Relaxed structures from a DFT study of a free-standing (100) film of 3 cation layers cut from polar orthorhombic (Pmn21) HfO2; indexed on a 3.4 × 5.1 × 3.8 Å cell, bare

They can include metastable forms, forms that only their symmetry keeps from distorting, and reference structures, such as a clean host or a free molecule. Many lattices were held, and may come from another functional. Learned potentials proposed many of the starting structures, and made any amorphous part.

A film (6 Hf and 12 O atoms), relaxed in r2SCAN+rVV10:
18
Lattice="5.1313 0 0 0 7.5745 0 0 0 18.4" pbc="T T F"
O 1.829 2.12 7.02
Hf 1.43 3.947 7.763
O 4.843 4.919 7.793
O 2.238 5.957 7.773
Hf 1.27 0.355 7.851
O 4.596 1.127 7.987
O 0.641 2.964 9.346
O 2.858 3.864 9.322
Hf 3.842 5.771 9.305
O 2.602 0.47 9.416
O 0.327 6.993 9.56
Hf 3.978 2.026 9.736
Hf 1.477 3.964 10.937
O 4.794 4.695 10.898
Hf 1.441 0.22 11.043
O 2.288 5.885 11.121
O 4.878 1.221 11.309
O 2.312 2.14 11.38

A film (6 Hf and 12 O atoms), relaxed in r2SCAN+rVV10:
18
Lattice="5.1313 0 0 0 7.5745 0 0 0 17.7" pbc="T T F"
O 2.198 2.101 6.982
O 2.207 5.889 7.002
Hf 1.391 0.211 7.266
O 4.772 1.143 7.251
Hf 1.395 3.995 7.266
O 4.778 4.929 7.253
Hf 3.865 5.794 8.85
O 2.756 0.203 8.851
Hf 3.871 2.006 8.852
O 0.46 3.131 8.85
O 2.765 3.979 8.851
O 0.45 6.926 8.851
Hf 1.391 0.211 10.436
Hf 1.395 3.996 10.435
O 4.777 4.928 10.448
O 4.773 1.144 10.452
O 2.2 2.101 10.718
O 2.207 5.889 10.701

A film (6 Hf and 12 O atoms), relaxed in r2SCAN+rVV10:
18
Lattice="5.1313 0 0 0 7.5745 0 0 0 18.8" pbc="T T F"
O 1.073 0.32 7.022
O 1.387 4.051 7.184
Hf 1.562 6.053 7.676
Hf 0.944 2.189 7.802
O 4.139 2.244 7.993
O 3.331 6.433 8.3
O 2.109 1.244 9.352
O 0.694 5.865 9.452
Hf 3.707 2.549 9.887
O 0.494 3.103 9.925
O 3.055 4.43 9.935
Hf 3.945 6.3 10.212
O 4.542 0.731 10.784
Hf 1.378 0.907 11.109
Hf 1.342 4.563 11.068
O 2.238 6.684 11.41
O 2.251 2.595 11.728
O 4.825 5.282 11.778
